Relaxed structures: C2/m TaTe2(20-1) on Fd-3m MgAl2O4(111)

3 cells of TaTe2(20-1) on 4 of MgAl2O4(111), with [1-32] along [10-1]; the film is strained by +3.5% and +2.0% in the plane and −2.2% along its normal. The learned potential PET-MAD placed the film on the substrate, for up to three pairs of terminations. DFT then relaxed up to 6 Å on each side of the interface, with the rest of the substrate held and the rest of the film rigid, and the same atoms of each slab alone.

The interface (64 Al, 32 Mg, 128 O, 18 Ta and 36 Te atoms), relaxed in r2SCAN+rVV10:
278
Lattice="-11.401 0 0 5.7005 -9.8735 0 0 0 44.8" pbc="T T F"
Al -0.012 -6.591 7.075
Al -2.863 -1.655 7.075
Mg -2.949 -8.285 7.454
Mg 2.952 -8.167 7.529
Mg -5.799 -3.348 7.454
Mg 0.102 -3.23 7.529
O 1.294 -7.36 7.863
O -1.327 -7.348 7.876
O -0.029 -5.072 7.857
O -4.177 -2.411 7.876
O -1.556 -2.423 7.863
O -2.879 -0.136 7.857
O 0.012 -9.866 8.191
O -4.331 -7.351 8.155
O -7.015 -7.343 8.2
O -5.681 -5.011 8.158
O -2.838 -4.929 8.191
O 2.835 -4.948 8.184
O -9.865 -2.406 8.2
O -7.181 -2.414 8.155
O -8.531 -0.074 8.158
O -0.016 -0.011 8.184
Al -4.318 -5.785 9.025
Al -7.168 -0.848 9.025
Al -5.659 -8.197 9.055
Al -7.076 -5.74 9.055
Al -8.509 -3.261 9.055
Al -9.927 -0.804 9.055
Al -0.02 -8.324 9.164
Al -1.519 -5.727 9.162
Al 1.537 -5.695 9.188
Al -2.87 -3.387 9.164
Al -4.369 -0.79 9.162
Al -1.313 -0.758 9.188
O 0.002 -6.58 9.95
O -2.849 -1.643 9.95
O -5.673 -6.567 10.133
O -8.523 -1.63 10.133
O 1.319 -9.112 10.234
O -1.532 -4.175 10.234
O -4.466 -9.161 10.283
O 4.393 -9.172 10.289
O -1.238 -9.094 10.297
O -2.797 -6.398 10.295
O 2.805 -6.421 10.29
O -7.317 -4.224 10.283
O -4.088 -4.157 10.297
O 1.542 -4.235 10.289
O -5.647 -1.461 10.295
O -0.045 -1.484 10.29
Mg -2.892 -8.253 10.864
Mg 2.892 -8.205 10.913
Mg -5.743 -3.316 10.864
Mg 0.042 -3.268 10.913
Al -5.692 -9.868 11.465
Al -8.542 -4.932 11.465
Al -2.869 -4.947 11.486
Al -5.72 -0.011 11.486
Mg -5.702 -6.584 12.026
Mg 0.002 -6.582 11.978
Mg -8.552 -1.647 12.026
Mg -2.849 -1.645 11.978
O -5.7 -8.405 12.707
O 0 -8.405 12.707
O -7.279 -5.671 12.707
O -4.122 -5.671 12.707
O -1.578 -5.671 12.707
O 1.578 -5.671 12.707
O -8.551 -3.468 12.707
O -2.85 -3.468 12.707
O -10.129 -0.734 12.707
O -6.972 -0.734 12.707
O -4.429 -0.734 12.707
O -1.272 -0.734 12.707
O -2.85 -8.228 12.832
O 2.85 -8.228 12.832
O -5.701 -3.291 12.832
O 0 -3.291 12.832
Al -4.275 -9.051 13.808
Al -1.425 -9.051 13.808
Al 1.425 -9.051 13.808
Al 4.275 -9.051 13.808
Al -2.85 -6.582 13.808
Al 2.85 -6.582 13.808
Al -7.126 -4.114 13.808
Al -4.275 -4.114 13.808
Al -1.425 -4.114 13.808
Al 1.425 -4.114 13.808
Al -5.7 -1.646 13.808
Al 0 -1.646 13.808
O -2.85 -4.937 14.784
O 2.85 -4.937 14.784
O -5.7 0 14.784
O 0 0 14.784
O -2.85 -9.697 14.909
O 2.85 -9.697 14.909
O -4.122 -7.494 14.909
O -1.578 -7.494 14.909
O 1.578 -7.494 14.909
O 4.122 -7.494 14.909
O -5.7 -4.76 14.909
O 0 -4.76 14.909
O -6.972 -2.557 14.909
O -4.429 -2.557 14.909
O -1.272 -2.557 14.909
O 1.272 -2.557 14.909
Mg -5.7 -6.582 15.554
Mg 0 -6.582 15.554
Mg -8.551 -1.646 15.554
Mg -2.85 -1.646 15.554
Al -2.85 -8.228 16.136
Al 2.85 -8.228 16.136
Al -5.701 -3.291 16.136
Al 0 -3.291 16.136
Mg -2.85 -4.937 16.717
Mg 2.85 -4.937 16.717
Mg -5.7 0 16.717
Mg 0 0 16.717
O -4.122 -8.962 17.362
O -1.578 -8.962 17.362
O 1.578 -8.962 17.362
O 4.122 -8.962 17.362
O -2.85 -6.759 17.362
O 2.85 -6.759 17.362
O -6.972 -4.026 17.362
O -4.429 -4.026 17.362
O -1.272 -4.026 17.362
O 1.272 -4.026 17.362
O -5.7 -1.823 17.362
O 0 -1.823 17.362
O -5.7 -6.582 17.487
O 0 -6.582 17.487
O -8.551 -1.646 17.487
O -2.85 -1.646 17.487
Al -4.275 -7.405 18.463
Al -1.425 -7.405 18.463
Al 1.425 -7.405 18.463
Al 4.275 -7.405 18.463
Al -5.7 -4.937 18.463
Al 0 -4.937 18.463
Al -7.126 -2.468 18.463
Al -4.275 -2.468 18.463
Al -1.425 -2.468 18.463
Al 1.425 -2.468 18.463
Al -8.551 0 18.463
Al -2.85 0 18.463
O -2.85 -8.228 19.439
O 2.85 -8.228 19.439
O -5.701 -3.291 19.439
O 0 -3.291 19.439
O -5.701 -8.051 19.564
O 0 -8.051 19.564
O -6.972 -5.848 19.564
O -4.429 -5.848 19.564
O -1.272 -5.848 19.564
O 1.272 -5.848 19.564
O -8.551 -3.114 19.564
O -2.85 -3.114 19.564
O -9.823 -0.911 19.564
O -7.279 -0.911 19.564
O -4.122 -0.911 19.564
O -1.578 -0.911 19.564
Mg -2.85 -4.937 20.241
Mg 2.849 -4.937 20.245
Mg -11.4 0.001 20.217
Mg -5.7 0 20.238
Al -5.714 -6.586 20.797
Al 0.023 -6.569 20.773
Al -8.562 -1.656 20.795
Al -2.836 -1.64 20.779
Mg -5.732 -3.311 21.349
Mg -2.879 -8.244 21.353
Mg 2.887 -8.215 21.378
Mg 0.029 -3.268 21.38
O -6.952 -7.291 22.023
O -4.415 -7.301 21.999
O -1.29 -7.327 22
O 1.272 -7.328 22.005
O -5.669 -5.102 22.02
O -0.01 -5.11 22.006
O -9.791 -2.375 22.022
O -7.255 -2.36 22.015
O -1.599 -2.404 22.001
O -8.53 -0.173 21.996
O -2.88 -0.184 21.999
O -4.165 -2.408 22.05
O -0.011 -0.005 22.132
O 0.009 -9.872 22.227
O -2.844 -4.93 22.232
O 2.845 -4.939 22.176
Al 0.013 -8.15 23.073
Al -4.33 -5.811 23.085
Al -1.351 -5.787 23.078
Al -2.831 -3.227 23.112
Al -7.198 -0.848 23.077
Al -4.208 -0.843 23.103
Al -5.718 -8.251 23.188
Al -7.145 -5.758 23.222
Al 1.456 -5.741 23.234
Al -8.56 -3.309 23.22
Al -10.006 -0.826 23.185
Al -1.405 -0.812 23.204
O -4.358 -9.1 24.08
O 4.366 -9.115 24.119
O -5.666 -6.573 24.118
O -0.018 -6.596 24.094
O -7.195 -4.152 24.126
O -2.875 -1.66 24.101
O -8.527 -1.62 24.113
O -0.01 -1.537 24.117
O -1.307 -9.101 24.244
O -2.829 -6.456 24.245
O 2.848 -6.464 24.192
O 1.521 -4.17 24.19
O 1.286 -9.114 24.298
O -4.094 -4.229 24.344
O -1.545 -4.208 24.305
O -5.713 -1.442 24.326
Mg 2.898 -8.215 24.729
Mg -5.689 -3.29 24.671
Mg 0.032 -3.252 24.747
Mg -2.901 -8.257 24.759
Al -0.034 -9.802 25.182
Al -2.793 -5.012 25.204
Te -6.18 -5.649 26.994
Te 1.602 -5.632 27.041
Te -8.03 -2.49 26.979
Te -4.442 -9.151 27.248
Te -4.293 -2.414 27.248
Te 3.385 -9.062 27.465
Te -0.49 -2.394 27.483
Te -0.358 -9.042 27.691
Te -2.381 -5.669 27.736
Ta -6.24 -7.481 28.984
Ta 1.765 -7.521 29.001
Ta 0.034 -4.559 29.013
Ta -7.912 -4.528 29.037
Ta -9.61 -1.596 28.994
Ta -2.713 -8.296 29.07
Ta -4.734 -4.491 29.089
Ta -6.355 -1.741 29.087
Ta -2.693 -1.482 29.234
Te -0.448 -0.223 30.407
Te -0.5 -6.88 30.519
Te -2.345 -3.665 30.706
Te -4.288 -6.772 30.767
Te -4.403 -0.146 30.761
Te -8.052 -0.36 30.945
Te 3.405 -6.699 30.958
Te 1.574 -3.541 30.971
Te -6.243 -3.541 31.123
Te 3.456 -9.074 33.946
Te -4.304 -8.976 33.881
Te -6.045 -5.783 33.946
Te -2.403 -5.685 33.881
Te -4.144 -2.492 33.946
Te -0.503 -2.394 33.881
Te -0.46 -9.008 34.392
Te 1.44 -5.717 34.392
Te -8.061 -2.426 34.392
Ta -2.731 -7.686 35.741
Ta -0.831 -4.395 35.741
Ta -10.332 -1.104 35.741
Ta -6.146 -7.918 35.799
Ta -4.246 -4.627 35.799
Ta -2.346 -1.335 35.799
Ta 1.822 -8.133 35.852
Ta -7.678 -4.842 35.852
Ta -5.778 -1.551 35.852
Te -0.45 -6.814 37.224
Te 1.451 -3.522 37.224
Te -8.05 -0.231 37.224
Te -4.341 -6.764 37.671
Te 3.39 -6.844 37.713
Te -6.111 -3.553 37.713
Te -2.441 -3.473 37.671
Te -4.211 -0.262 37.713
Te -0.541 -0.182 37.671

The strained slab of C2/m TaTe2(20-1) alone (18 Ta and 36 Te atoms), relaxed in r2SCAN+rVV10:
54
Lattice="-11.401 0 0 5.7005 -9.8735 0 0 0 24" pbc="T T F"
Te -0.25 -9.087 6.646
Te 3.452 -9.076 6.773
Te -6.022 -5.754 6.791
Te -4.108 -2.426 6.774
Te 1.687 -5.894 6.917
Te -7.747 -2.485 6.913
Te -4.08 -9.088 7.274
Te -2.164 -5.771 7.274
Te -0.309 -2.47 7.333
Ta -6.348 -7.797 8.629
Ta -4.416 -4.453 8.63
Ta 1.45 -8.295 8.709
Ta -1.763 -8.218 8.723
Ta -7.874 -4.68 8.708
Ta -2.58 -1.161 8.727
Ta -5.791 -1.084 8.709
Ta 0.084 -4.9 8.805
Ta -9.405 -1.593 8.806
Te -4.036 -6.901 10.09
Te -2.175 -3.589 10.166
Te -0.272 -0.294 10.165
Te 3.401 -6.881 10.497
Te -6.033 -3.48 10.5
Te -0.21 -6.949 10.636
Te 1.707 -3.634 10.633
Te -7.781 -0.319 10.641
Te -4.115 -0.275 10.762
Te 3.543 -9.085 13.53
Te -4.217 -8.987 13.465
Te -5.958 -5.794 13.53
Te -2.317 -5.696 13.465
Te -4.058 -2.503 13.53
Te -0.416 -2.405 13.465
Te -0.373 -9.02 13.976
Te 1.527 -5.728 13.976
Te -7.974 -2.437 13.976
Ta -2.644 -7.697 15.325
Ta -0.744 -4.406 15.325
Ta -10.245 -1.115 15.325
Ta 1.909 -8.144 15.436
Ta -6.06 -7.929 15.383
Ta -7.592 -4.853 15.436
Ta -4.159 -4.638 15.383
Ta -5.691 -1.562 15.436
Ta -2.259 -1.347 15.383
Te -0.363 -6.825 16.809
Te 1.537 -3.534 16.809
Te -7.963 -0.242 16.809
Te 3.477 -6.855 17.298
Te -4.254 -6.776 17.255
Te -6.024 -3.564 17.298
Te -2.354 -3.485 17.255
Te -4.124 -0.273 17.298
Te -0.454 -0.193 17.255
